Relaxed point defects in Zn4TeSe3 (R3m)

Each is one defect in a periodic cell, named by the atoms that it adds and removes. Nearby atoms may have rearranged, and its site needn't be the most stable one. Unless it was free, the lattice is the bulk crystal's, which may come from another functional.

Ga in place of one Zn atom (GaSe21Te7Zn27, atomic moments summing to 0.6 μB), loosely relaxed in HSE06:
56
Lattice="-10.1742 -3.5244 0 -8.1393 7.0489 0 -2.0348 -1.1748 -13.2811" pbc="T T T"
Zn -14.238 -1.193 -13.267
Zn -10.186 -1.196 -13.273
Zn -6.093 -1.154 -13.271
Zn -16.282 2.344 -13.278
Ga -10.165 5.8 -13.158
Se -12.206 2.362 -10.85
Se -14.249 -1.164 -10.836
Se -10.169 -1.17 -10.843
Se -6.104 -1.166 -10.839
Se -16.286 2.357 -10.847
Se -8.15 2.367 -10.848
Se -10.181 5.915 -10.577
Zn -16.284 0.013 -10.091
Zn -12.202 0.015 -10.098
Zn -8.139 0.02 -10.093
Zn -14.245 3.533 -10.092
Zn -10.138 -3.487 -10.021
Zn -4.112 0.044 -10.016
Zn -10.175 3.523 -10.041
Se -12.201 -0.004 -7.656
Se -10.153 -3.514 -7.587
Se -8.135 0.004 -7.643
Se -4.102 0.019 -7.582
Se -14.248 3.517 -7.65
Se -10.172 3.503 -7.602
Se -6.102 3.52 -7.649
Zn -12.211 -2.342 -6.881
Zn -8.115 -2.331 -6.861
Zn -14.23 1.169 -6.903
Zn -10.17 1.163 -6.86
Zn -12.216 4.698 -6.895
Zn -8.13 4.699 -6.882
Zn -6.127 1.195 -6.837
Se -14.209 1.149 -4.46
Se -12.213 -2.351 -4.429
Se -8.124 -2.339 -4.42
Se -10.175 1.174 -4.414
Se -6.118 1.181 -4.391
Se -12.237 4.681 -4.449
Se -8.137 4.687 -4.432
Zn -16.246 2.339 -3.751
Zn -10.172 -1.179 -3.679
Zn -4.067 2.349 -3.651
Zn -10.192 5.863 -3.735
Zn -6.095 -1.166 -3.636
Zn -12.208 2.35 -3.646
Zn -8.148 2.356 -3.629
Te -16.247 2.329 -1.13
Te -10.21 5.877 -1.112
Te -10.187 -1.217 -1.047
Te -6.096 -1.178 -1.011
Te -12.204 2.327 -1.013
Te -8.149 2.336 -1.007
Te -4.074 2.359 -1.029
Zn -6.112 3.541 0
Zn -10.173 3.553 -0.001

Ga in place of one Zn atom (GaSe21Te7Zn27, charge -1), relaxed in HSE06:
56
Lattice="-10.1742 -3.5244 0 -8.1393 7.0489 0 -2.0348 -1.1748 -13.2811" pbc="T T T"
Zn -14.233 -1.202 -13.277
Zn -8.152 2.371 -13.276
Ga -10.833 -3.942 -12.687
Se -6.198 -1.189 -10.875
Se -12.225 2.319 -10.875
Se -14.261 -1.235 -10.841
Se -10.206 -1.114 -10.849
Se -16.218 2.301 -10.831
Se -8.153 2.384 -10.844
Se -10.357 5.796 -10.721
Zn -10.214 -3.546 -10.169
Zn -16.255 -0.017 -10.081
Zn -12.248 -0.003 -10.1
Zn -8.184 0.042 -10.104
Zn -14.217 3.523 -10.094
Zn -10.232 3.492 -10.063
Zn -4.189 -0.054 -10.048
Se -10.181 -3.528 -7.683
Se -12.229 -0.025 -7.646
Se -8.155 0 -7.644
Se -4.124 -0.006 -7.596
Se -14.243 3.517 -7.638
Se -10.198 3.49 -7.611
Se -6.125 3.509 -7.624
Zn -12.225 -2.378 -6.892
Zn -8.152 -2.354 -6.901
Zn -14.251 1.166 -6.89
Zn -10.196 1.154 -6.861
Zn -8.168 4.709 -6.893
Zn -6.138 1.177 -6.82
Zn -12.214 4.696 -6.834
Se -12.237 -2.387 -4.441
Se -8.144 -2.353 -4.45
Se -14.233 1.157 -4.442
Se -10.185 1.175 -4.418
Se -6.122 1.168 -4.379
Se -12.218 4.693 -4.381
Se -8.191 4.703 -4.445
Zn -10.202 -1.188 -3.716
Zn -16.295 2.328 -3.748
Zn -6.115 -1.187 -3.599
Zn -12.22 2.348 -3.614
Zn -4.061 2.348 -3.631
Zn -8.148 2.374 -3.64
Zn -10.21 5.868 -3.477
Te -10.216 -1.228 -1.103
Te -16.315 2.314 -1.137
Te -6.094 -1.202 -0.986
Te -12.135 2.338 -1.002
Te -4.093 2.341 -1.009
Te -8.16 2.38 -1.027
Te -9.911 6.063 -0.921
Zn -3.968 -0.06 -0.049
Zn -8.182 0.037 -0.035
Zn -14.226 3.438 -0.024
Zn -10.159 3.7 -0.045

I in place of one Te atom (ISe21Te6Zn28, charge +1), relaxed in r2SCAN+rVV10:
56
Lattice="-10.1742 -3.5244 0 -8.1393 7.0489 0 -2.0348 -1.1748 -13.2811" pbc="T T T"
Zn -10.177 -1.171 -13.273
Zn -14.232 -1.139 -13.259
Zn -8.121 2.331 -13.259
Zn -16.302 2.355 -13.259
Zn -12.068 -4.618 -13.206
Zn -6.24 -1.109 -13.2
Zn -12.207 2.208 -13.2
Se -10.174 -1.178 -10.851
Se -14.245 -1.171 -10.845
Se -6.094 -1.185 -10.819
Se -16.289 2.347 -10.843
Se -8.133 2.339 -10.846
Se -12.205 2.355 -10.817
Se -10.184 5.861 -10.823
Zn -10.172 -3.515 -10.075
Zn -16.28 0.005 -10.08
Zn -12.203 -0.009 -10.078
Zn -8.147 0.002 -10.074
Zn -4.065 0.024 -10.068
Zn -14.257 3.514 -10.069
Zn -10.15 3.514 -10.064
Se -10.176 -3.526 -7.634
Se -12.213 0.003 -7.638
Se -8.142 -0.007 -7.634
Se -4.072 0 -7.626
Se -14.251 3.517 -7.631
Se -10.174 3.52 -7.626
Se -6.105 3.522 -7.637
Zn -12.207 -2.336 -6.889
Zn -8.142 -2.347 -6.87
Zn -14.249 1.174 -6.867
Zn -10.173 1.171 -6.876
Zn -6.111 1.181 -6.873
Zn -12.214 4.699 -6.885
Zn -8.131 4.702 -6.887
Se -12.211 -2.322 -4.422
Se -8.128 -2.345 -4.416
Se -14.249 1.178 -4.412
Se -10.175 1.17 -4.422
Se -6.109 1.182 -4.42
Se -12.218 4.69 -4.42
Se -8.124 4.691 -4.423
Zn -10.167 5.89 -3.883
Zn -10.151 -1.166 -3.651
Zn -6.1 -1.151 -3.651
Zn -12.203 2.336 -3.65
Zn -8.147 2.344 -3.649
Zn -16.272 2.371 -3.648
Zn -4.088 2.365 -3.643
Te -10.189 -1.17 -1.023
Te -6.114 -1.188 -1.024
Te -16.282 2.319 -1.019
Te -4.043 2.347 -1.011
Te -12.229 2.378 -1.023
Te -8.128 2.355 -1.019
I -10.175 5.874 -1.029

I in place of one Te atom (ISe21Te6Zn28, charge -1), loosely relaxed in r2SCAN+rVV10:
56
Lattice="-10.1742 -3.5244 0 -8.1393 7.0489 0 -2.0348 -1.1748 -13.2811" pbc="T T T"
Zn -14.234 -1.136 -13.261
Zn -8.121 2.34 -13.272
Zn -16.272 2.36 -13.252
Zn -12.143 -4.648 -13.2
Zn -10.179 -1.158 -13.245
Zn -6.155 -1.14 -13.246
Zn -12.219 2.293 -13.233
Se -8.096 2.335 -10.857
Se -10.184 -1.162 -10.831
Se -6.102 -1.197 -10.847
Se -14.246 -1.148 -10.845
Se -16.252 2.348 -10.833
Se -12.213 2.341 -10.834
Se -10.177 5.866 -10.799
Zn -10.138 -3.511 -10.077
Zn -8.137 0.002 -10.062
Zn -4.096 0.036 -10.089
Zn -10.146 3.482 -10.097
Zn -16.272 0.011 -10.016
Zn -12.21 0 -10.018
Zn -14.232 3.525 -9.994
Se -10.077 -3.482 -7.664
Se -4.174 0.062 -7.691
Se -10.155 3.385 -7.698
Se -12.245 -0.09 -7.602
Se -8.13 -0.006 -7.631
Se -14.091 3.568 -7.578
Se -6.156 3.622 -7.596
Zn -8.03 -2.364 -6.903
Zn -10.209 1.086 -6.894
Zn -14.226 1.205 -6.891
Zn -6.146 1.276 -6.899
Zn -12.219 -2.506 -6.775
Zn -8.298 4.78 -6.766
Zn -11.932 4.835 -6.705
Zn -10.167 5.881 -5.21
Se -8.235 -2.361 -4.439
Se -6.128 1.103 -4.432
Se -14.254 1.157 -4.424
Se -10.169 1.205 -4.43
Se -12.239 -2.25 -4.319
Se -12.33 4.648 -4.258
Se -8.059 4.646 -4.306
Zn -10.23 -1.116 -3.664
Zn -12.24 2.33 -3.674
Zn -8.098 2.322 -3.664
Zn -16.259 2.353 -3.653
Zn -4.136 2.353 -3.683
Zn -6.2 -1.249 -3.648
I -10.161 5.877 -1.094
Te -10.184 -1.169 -1.001
Te -6.116 -1.165 -0.996
Te -16.283 2.347 -0.991
Te -4.054 2.344 -1.019
Te -12.205 2.366 -1.026
Te -8.148 2.356 -1.005

I in place of one Te atom (ISe21Te6Zn28, atomic moments summing to 0.5 μB), relaxed in r2SCAN+rVV10:
56
Lattice="-10.1742 -3.5244 0 -8.1393 7.0489 0 -2.0348 -1.1748 -13.2811" pbc="T T T"
Zn -10.176 -1.168 -13.264
Zn -14.23 -1.145 -13.266
Zn -8.129 2.324 -13.265
Zn -16.297 2.353 -13.27
Zn -12.131 -4.652 -13.218
Zn -6.174 -1.145 -13.214
Zn -12.213 2.292 -13.219
Se -14.24 -1.169 -10.847
Se -10.177 -1.17 -10.844
Se -6.1 -1.184 -10.82
Se -16.282 2.346 -10.85
Se -8.127 2.344 -10.845
Se -12.21 2.363 -10.825
Se -10.181 5.866 -10.82
Zn -10.161 -3.511 -10.076
Zn -16.272 0.007 -10.073
Zn -12.205 0.007 -10.077
Zn -8.146 0.008 -10.069
Zn -4.071 0.021 -10.064
Zn -14.259 3.518 -10.056
Zn -10.153 3.513 -10.062
Se -10.158 -3.514 -7.643
Se -12.214 -0.005 -7.643
Se -8.14 -0.001 -7.632
Se -4.088 0.004 -7.634
Se -14.232 3.523 -7.626
Se -10.166 3.504 -7.634
Se -6.107 3.536 -7.637
Zn -8.127 -2.347 -6.878
Zn -14.24 1.178 -6.862
Zn -10.177 1.165 -6.877
Zn -6.11 1.194 -6.874
Zn -12.207 -2.351 -6.838
Zn -12.185 4.705 -6.825
Zn -8.143 4.715 -6.831
Zn -10.178 5.872 -4.802
Se -12.223 -2.255 -4.387
Se -8.178 -2.343 -4.424
Se -6.104 1.146 -4.419
Se -14.234 1.17 -4.413
Se -10.157 1.193 -4.424
Se -12.303 4.646 -4.374
Se -8.049 4.655 -4.38
Zn -10.18 -1.138 -3.65
Zn -12.201 2.321 -3.651
Zn -6.149 -1.186 -3.644
Zn -8.114 2.331 -3.647
Zn -16.239 2.372 -3.65
Zn -4.104 2.364 -3.645
I -10.176 5.88 -1.09
Te -10.18 -1.176 -1.012
Te -6.108 -1.178 -1.009
Te -16.287 2.324 -1.009
Te -4.048 2.338 -1.005
Te -12.213 2.371 -1.017
Te -8.151 2.353 -1.009

I in place of one Te atom (ISe21Te6Zn28, charge +1), relaxed in HSE06:
56
Lattice="-10.1742 -3.5244 0 -8.1393 7.0489 0 -2.0348 -1.1748 -13.2811" pbc="T T T"
Zn -10.178 -1.17 -13.27
Zn -14.235 -1.138 -13.255
Zn -8.119 2.328 -13.254
Zn -16.303 2.35 -13.254
Zn -12.072 -4.618 -13.214
Zn -6.232 -1.104 -13.212
Zn -12.206 2.21 -13.211
Se -14.242 -1.166 -10.836
Se -10.176 -1.179 -10.845
Se -6.094 -1.187 -10.82
Se -16.292 2.343 -10.834
Se -8.13 2.335 -10.834
Se -12.209 2.357 -10.818
Se -10.184 5.864 -10.822
Zn -10.174 -3.515 -10.068
Zn -16.278 0.002 -10.069
Zn -12.202 -0.003 -10.069
Zn -8.144 -0.004 -10.07
Zn -4.067 0.024 -10.07
Zn -14.263 3.513 -10.067
Zn -10.151 3.514 -10.07
Se -10.178 -3.525 -7.624
Se -12.21 0.003 -7.626
Se -8.14 -0.006 -7.628
Se -4.072 -0.001 -7.626
Se -14.248 3.52 -7.625
Se -10.174 3.522 -7.626
Se -6.104 3.522 -7.625
Zn -12.21 -2.338 -6.884
Zn -8.14 -2.347 -6.874
Zn -14.245 1.177 -6.869
Zn -10.17 1.176 -6.878
Zn -6.108 1.179 -6.877
Zn -12.213 4.701 -6.886
Zn -8.132 4.702 -6.884
Se -12.211 -2.331 -4.416
Se -8.13 -2.345 -4.417
Se -14.245 1.175 -4.413
Se -10.176 1.169 -4.42
Se -6.111 1.185 -4.42
Se -12.219 4.694 -4.416
Se -8.127 4.697 -4.415
Zn -10.172 5.885 -3.86
Zn -10.152 -1.171 -3.662
Zn -6.105 -1.147 -3.664
Zn -12.201 2.341 -3.665
Zn -8.151 2.346 -3.661
Zn -16.266 2.372 -3.659
Zn -4.087 2.36 -3.656
Te -10.191 -1.164 -1.031
Te -6.113 -1.192 -1.033
Te -16.282 2.314 -1.028
Te -12.229 2.376 -1.031
Te -8.128 2.353 -1.03
Te -4.04 2.354 -1.025
I -10.174 5.872 -1.023

I in place of one Te atom (ISe21Te6Zn28, atomic moments summing to 0.5 μB), loosely relaxed in HSE06:
56
Lattice="-10.1742 -3.5244 0 -8.1393 7.0489 0 -2.0348 -1.1748 -13.2811" pbc="T T T"
Zn -10.187 -1.166 -13.255
Zn -14.235 -1.149 -13.254
Zn -16.305 2.347 -13.261
Zn -8.119 2.329 -13.257
Zn -12.138 -4.658 -13.228
Zn -6.156 -1.138 -13.232
Zn -12.209 2.299 -13.236
Se -14.239 -1.165 -10.83
Se -10.177 -1.172 -10.828
Se -6.096 -1.19 -10.827
Se -16.283 2.346 -10.837
Se -8.126 2.341 -10.831
Se -12.213 2.365 -10.83
Se -10.184 5.866 -10.821
Zn -10.166 -3.515 -10.063
Zn -16.271 0.005 -10.061
Zn -12.206 0.01 -10.062
Zn -8.138 0.003 -10.061
Zn -4.073 0.022 -10.062
Zn -10.156 3.513 -10.059
Zn -14.26 3.518 -10.044
Se -10.156 -3.52 -7.63
Se -12.223 -0.012 -7.628
Se -8.137 -0.002 -7.621
Se -4.087 0.014 -7.632
Se -14.223 3.525 -7.61
Se -10.169 3.503 -7.625
Se -6.113 3.536 -7.628
Zn -8.124 -2.351 -6.882
Zn -14.244 1.178 -6.867
Zn -10.183 1.162 -6.884
Zn -6.108 1.198 -6.879
Zn -12.204 -2.363 -6.836
Zn -12.177 4.719 -6.824
Zn -8.151 4.716 -6.822
Zn -10.175 5.873 -4.795
Se -12.225 -2.255 -4.386
Se -8.179 -2.34 -4.423
Se -6.106 1.145 -4.418
Se -14.231 1.169 -4.414
Se -10.157 1.191 -4.426
Se -12.3 4.644 -4.375
Se -8.048 4.662 -4.37
Zn -6.147 -1.186 -3.658
Zn -10.183 -1.141 -3.663
Zn -12.2 2.321 -3.664
Zn -8.114 2.334 -3.662
Zn -16.236 2.375 -3.662
Zn -4.106 2.362 -3.658
I -10.165 5.885 -1.106
Te -10.191 -1.177 -1.029
Te -6.113 -1.174 -1.018
Te -16.293 2.318 -1.029
Te -4.043 2.348 -1.026
Te -12.222 2.361 -1.025
Te -8.135 2.356 -1.024

I in place of one Te atom (ISe21Te6Zn28, charge -1), relaxed in HSE06:
56
Lattice="-10.1742 -3.5244 0 -8.1393 7.0489 0 -2.0348 -1.1748 -13.2811" pbc="T T T"
Zn -14.241 -1.145 -13.26
Zn -6.161 -1.147 -13.251
Zn -8.116 2.332 -13.271
Zn -16.274 2.361 -13.254
Zn -12.144 -4.657 -13.222
Zn -10.189 -1.155 -13.239
Zn -12.211 2.294 -13.245
Se -8.105 2.338 -10.853
Se -14.25 -1.151 -10.843
Se -10.182 -1.162 -10.823
Se -6.097 -1.201 -10.846
Se -16.259 2.354 -10.833
Se -12.22 2.351 -10.839
Se -10.181 5.863 -10.814
Zn -10.147 -3.514 -10.07
Zn -8.129 0 -10.066
Zn -4.092 0.033 -10.082
Zn -10.152 3.486 -10.089
Zn -16.274 0.018 -10.025
Zn -12.213 0.004 -10.033
Zn -14.239 3.524 -9.982
Se -10.084 -3.487 -7.657
Se -4.174 0.074 -7.677
Se -10.15 3.396 -7.679
Se -12.255 -0.096 -7.607
Se -8.138 -0.015 -7.63
Se -14.087 3.56 -7.566
Se -6.174 3.618 -7.6
Zn -8.028 -2.375 -6.91
Zn -10.22 1.083 -6.904
Zn -14.242 1.196 -6.897
Zn -6.155 1.275 -6.906
Zn -12.217 -2.519 -6.767
Zn -8.304 4.785 -6.735
Zn -11.92 4.856 -6.689
Zn -10.162 5.881 -5.113
Se -8.221 -2.349 -4.439
Se -6.114 1.118 -4.436
Se -14.25 1.159 -4.432
Se -10.167 1.204 -4.437
Se -12.232 -2.25 -4.311
Se -8.043 4.652 -4.28
Se -12.334 4.644 -4.248
Zn -6.197 -1.228 -3.66
Zn -10.211 -1.116 -3.674
Zn -12.236 2.321 -3.69
Zn -8.1 2.322 -3.679
Zn -16.238 2.366 -3.662
Zn -4.122 2.355 -3.692
I -10.169 5.877 -1.106
Te -10.181 -1.168 -1.012
Te -6.129 -1.168 -1.01
Te -16.274 2.34 -1.005
Te -4.051 2.341 -1.031
Te -12.213 2.358 -1.033
Te -8.14 2.35 -1.021

Cl in place of one Se atom (ClSe20Te7Zn28, charge -1), loosely relaxed in r2SCAN+rVV10:
56
Lattice="-10.1742 -3.5244 0 -8.1393 7.0489 0 -2.0348 -1.1748 -13.2811" pbc="T T T"
Zn -11.24 -4.201 -12.434
Se -14.267 -1.269 -10.872
Se -6.304 -1.171 -10.9
Se -10.17 -1.041 -10.886
Se -12.223 2.223 -10.906
Se -16.065 2.31 -10.875
Se -8.147 2.484 -10.885
Cl -11.003 5.429 -10.692
Zn -10.115 -3.545 -10.466
Zn -12.248 -0.077 -10.091
Zn -16.224 0.026 -10.084
Zn -8.228 0.145 -10.111
Zn -14.127 3.545 -10.106
Zn -4.413 0.014 -9.984
Zn -10.264 3.284 -9.983
Se -10.217 -3.548 -7.887
Se -8.167 0.004 -7.657
Se -14.248 3.516 -7.652
Se -12.23 -0.024 -7.64
Se -4.109 -0.01 -7.587
Se -10.197 3.495 -7.581
Se -6.129 3.512 -7.633
Zn -8.21 -2.384 -6.978
Zn -12.171 -2.381 -6.908
Zn -14.261 1.167 -6.876
Zn -8.149 4.763 -6.91
Zn -10.193 1.139 -6.831
Zn -6.144 1.175 -6.833
Zn -12.242 4.687 -6.827
Se -12.213 -2.38 -4.45
Se -8.173 -2.374 -4.508
Se -8.179 4.72 -4.46
Se -10.184 1.142 -4.397
Se -14.271 1.17 -4.43
Se -6.122 1.161 -4.405
Se -12.233 4.688 -4.388
Zn -4.057 2.345 -3.652
Zn -8.149 2.381 -3.67
Zn -10.18 -1.214 -3.61
Zn -6.154 -1.205 -3.635
Zn -12.226 2.334 -3.645
Zn -16.315 2.354 -3.637
Zn -10.214 5.866 -3.511
Te -8.143 2.367 -1.066
Te -10.165 -1.297 -0.982
Te -6.121 -1.217 -1.018
Te -12.155 2.316 -1.041
Te -4.09 2.346 -1.029
Te -16.341 2.385 -1.017
Te -10.001 5.996 -0.943
Zn -4.025 -0.055 -0.08
Zn -10.162 3.631 -0.084
Zn -6.116 3.566 -0.054
Zn -12.173 -0.046 -0.045
Zn -8.177 0.035 -0.049
Zn -14.215 3.441 -0.036

Cl in place of one Se atom (ClSe20Te7Zn28, atomic moments summing to 0.6 μB), loosely relaxed in r2SCAN+rVV10:
56
Lattice="-10.1742 -3.5244 0 -8.1393 7.0489 0 -2.0348 -1.1748 -13.2811" pbc="T T T"
Zn -11.345 -4.22 -12.611
Se -14.279 -1.247 -10.85
Se -6.242 -1.208 -10.915
Se -10.205 -1.08 -10.92
Se -16.174 2.28 -10.902
Se -12.261 2.274 -10.915
Se -8.177 2.394 -10.857
Cl -10.685 5.583 -10.666
Zn -10.059 -3.475 -10.378
Zn -16.284 -0.02 -10.067
Zn -12.267 -0.037 -10.084
Zn -8.196 0.045 -10.089
Zn -14.213 3.519 -10.083
Zn -4.378 0.013 -10.001
Zn -10.279 3.264 -9.977
Se -10.235 -3.557 -7.856
Se -12.245 -0.027 -7.642
Se -8.178 -0.022 -7.647
Se -4.119 -0.027 -7.607
Se -14.279 3.506 -7.642
Se -10.218 3.484 -7.585
Se -6.136 3.506 -7.628
Zn -12.209 -2.382 -6.904
Zn -8.224 -2.392 -6.933
Zn -14.269 1.165 -6.852
Zn -8.169 4.73 -6.907
Zn -10.206 1.126 -6.834
Zn -6.152 1.161 -6.841
Zn -12.26 4.676 -6.831
Se -8.172 -2.379 -4.473
Se -8.188 4.715 -4.457
Se -12.229 -2.386 -4.448
Se -10.192 1.126 -4.397
Se -14.285 1.175 -4.406
Se -6.119 1.158 -4.413
Se -12.23 4.687 -4.391
Zn -12.226 2.334 -3.654
Zn -4.067 2.347 -3.655
Zn -8.151 2.367 -3.699
Zn -10.195 -1.235 -3.641
Zn -6.141 -1.198 -3.646
Zn -16.338 2.353 -3.64
Zn -10.212 5.865 -3.514
Te -8.128 2.407 -1.084
Te -10.167 -1.222 -0.973
Te -6.097 -1.194 -1.028
Te -12.118 2.329 -1.045
Te -16.296 2.363 -0.98
Te -4.075 2.357 -1.028
Te -9.949 6.032 -0.941
Zn -3.993 -0.045 -0.102
Zn -8.136 0.079 -0.093
Zn -14.169 3.468 -0.073
Zn -10.142 3.667 -0.094
Zn -12.201 -0.011 -0.003
Zn -6.101 3.536 -0.01

Cl in place of one Se atom (ClSe47Te16Zn64, charge +1), relaxed in r2SCAN+rVV10:
128
Lattice="8.1393 -4.6992 -13.2811 0 9.3985 -13.2811 8.1393 4.6992 13.2811" pbc="T T T"
Se 8.141 4.701 -24.127
Se 8.14 2.35 -20.912
Se 6.105 5.874 -20.911
Se 10.175 5.872 -20.912
Se 8.141 0.009 -17.698
Se 6.107 3.525 -17.699
Se 10.175 3.525 -17.7
Se 4.082 7.044 -17.697
Se 8.141 7.048 -17.7
Se 12.201 7.045 -17.698
Zn 8.139 4.701 -16.924
Te 8.141 -2.347 -14.301
Te 6.107 1.176 -14.304
Te 10.173 1.177 -14.304
Te 4.072 4.702 -14.303
Te 8.141 4.701 -14.301
Te 12.21 4.702 -14.303
Te 2.036 8.227 -14.303
Te 6.106 8.224 -14.302
Te 10.176 8.225 -14.303
Te 14.247 8.227 -14.303
Zn 8.139 -4.696 -13.279
Zn 6.105 -1.168 -13.283
Zn 10.173 -1.168 -13.283
Zn 4.071 2.352 -13.29
Zn 8.138 2.354 -13.278
Zn 2.038 5.874 -13.284
Zn 6.106 5.874 -13.278
Zn 10.17 5.875 -13.278
Zn 14.238 5.875 -13.283
Se 4.082 2.355 -10.854
Se 12.2 2.355 -10.855
Se 2.037 5.882 -10.85
Se 4.065 9.396 -10.85
Se 8.14 9.388 -10.854
Se 6.112 -1.177 -10.849
Se 10.169 -1.177 -10.85
Se 8.141 2.351 -10.845
Se 6.107 5.874 -10.845
Se 10.175 5.875 -10.845
Se 14.244 5.882 -10.85
Se 12.216 9.396 -10.849
Zn 8.138 0.009 -10.079
Zn 6.115 3.532 -10.079
Zn 10.163 3.532 -10.08
Zn 4.075 7.047 -10.081
Zn 8.139 7.038 -10.08
Zn 12.202 7.048 -10.08
Se 12.208 -0.016 -7.651
Se 2.026 3.531 -7.651
Se 14.254 3.533 -7.652
Se 6.091 10.573 -7.652
Se 10.187 10.574 -7.651
Se 4.07 -0.014 -7.649
Se 8.139 0.001 -7.63
Se 6.106 3.524 -7.63
Se 10.177 3.522 -7.631
Se 4.073 7.045 -7.632
Se 8.141 7.047 -7.631
Se 12.208 7.047 -7.631
Zn 8.139 -2.347 -6.858
Zn 6.11 1.181 -6.858
Zn 10.164 1.181 -6.858
Zn 4.08 4.702 -6.859
Zn 8.14 4.698 -6.855
Zn 12.197 4.704 -6.859
Zn 2.037 8.221 -6.859
Zn 6.104 8.208 -6.859
Zn 10.173 8.21 -6.859
Zn 14.24 8.223 -6.858
Zn 2.189 1.265 -6.811
Zn 14.077 1.271 -6.81
Zn 8.138 11.546 -6.807
Se 2.026 1.169 -4.413
Se 6.108 1.176 -4.418
Se 10.175 1.177 -4.418
Se 14.257 1.17 -4.414
Se 4.072 4.7 -4.418
Se 8.14 4.7 -4.415
Se 12.209 4.7 -4.418
Se 6.105 8.223 -4.419
Se 10.175 8.222 -4.418
Se 8.142 11.762 -4.413
Zn 6.115 -1.17 -3.642
Zn 10.162 -1.169 -3.643
Zn 4.084 2.359 -3.638
Zn 8.139 2.357 -3.643
Zn 12.195 2.359 -3.637
Zn 2.041 5.883 -3.644
Zn 6.107 5.873 -3.645
Zn 10.169 5.872 -3.643
Zn 14.235 5.882 -3.643
Zn 4.066 9.391 -3.643
Zn 8.138 9.382 -3.638
Zn 12.211 9.389 -3.643
Te 4.074 2.353 -1.016
Te 8.141 2.355 -1.018
Te 12.209 2.354 -1.016
Te 6.108 5.874 -1.018
Te 10.174 5.873 -1.017
Te 8.141 9.4 -1.017
Zn 4.073 0 -0.003
Zn 8.139 0 -0.01
Zn 12.204 0 -0.002
Zn 6.108 3.528 -0.004
Zn 10.17 3.528 -0.002
Zn 8.138 7.046 -0.007
Zn 4.066 7.051 -0.01
Se 6.1 3.521 2.453
Se 10.181 3.522 2.454
Se 8.141 7.061 2.451
Zn 8.139 4.706 3.049
Zn 6.106 1.146 3.172
Zn 10.171 1.147 3.172
Zn 2.032 1.176 3.201
Zn 14.245 1.176 3.202
Zn 4.044 4.715 3.173
Zn 12.233 4.716 3.174
Zn 6.076 8.238 3.172
Zn 10.202 8.238 3.173
Zn 8.138 11.753 3.201
Cl 8.147 4.706 5.638
Zn 4.056 2.341 6.432
Zn 12.219 2.342 6.432
Zn 8.139 9.411 6.43
Zn 6.078 3.513 9.644
Zn 10.201 3.512 9.644
Zn 8.14 7.078 9.645

Cl in place of one Se atom (ClSe20Te7Zn28, charge +1), relaxed in HSE06:
56
Lattice="-10.1742 -3.5244 0 -8.1393 7.0489 0 -2.0348 -1.1748 -13.2811" pbc="T T T"
Zn -6.1 -1.169 -13.278
Zn -16.276 2.355 -13.275
Zn -12.21 2.358 -13.272
Se -14.244 -1.183 -10.852
Se -10.179 -1.172 -10.852
Se -10.169 5.874 -10.853
Se -6.108 -1.175 -10.826
Se -16.277 2.35 -10.823
Se -8.137 2.35 -10.847
Se -12.209 2.352 -10.821
Zn -14.242 3.531 -10.199
Zn -10.18 -3.505 -10.104
Zn -16.268 -0.011 -10.106
Zn -12.217 -0.007 -10.106
Zn -8.154 0.01 -10.105
Zn -4.053 0.002 -10.106
Zn -10.158 3.542 -10.102
Se -12.198 0.001 -7.651
Se -8.128 0.008 -7.651
Se -4.087 0.007 -7.653
Se -6.112 3.527 -7.65
Se -10.181 -3.538 -7.65
Cl -14.241 3.531 -7.625
Se -10.169 3.508 -7.647
Zn -12.215 -2.349 -6.871
Zn -8.296 -2.258 -6.808
Zn -14.24 0.983 -6.793
Zn -10.166 1.173 -6.849
Zn -6.106 1.185 -6.844
Zn -8.138 4.7 -6.846
Zn -12.062 4.785 -6.817
Se -12.214 -2.352 -4.431
Se -8.121 -2.364 -4.414
Se -14.244 1.192 -4.402
Se -10.169 1.166 -4.414
Se -6.106 1.188 -4.41
Se -12.229 4.684 -4.418
Se -8.154 4.698 -4.412
Zn -10.174 -1.18 -3.647
Zn -6.101 -1.148 -3.632
Zn -16.3 2.343 -3.625
Zn -12.187 2.342 -3.621
Zn -8.143 2.357 -3.62
Zn -4.063 2.353 -3.63
Zn -10.186 5.882 -3.64
Te -10.172 -1.18 -1.033
Te -6.103 -1.176 -1.014
Te -16.276 2.346 -1.016
Te -12.211 2.342 -1.006
Te -8.146 2.349 -1.007
Te -4.071 2.349 -1.018
Te -10.178 5.871 -1.02
Zn -10.173 -3.52 -0.008
Zn -12.202 -0.006 -0.006
Zn -8.141 0.002 -0.005
Zn -6.102 3.527 -0.002
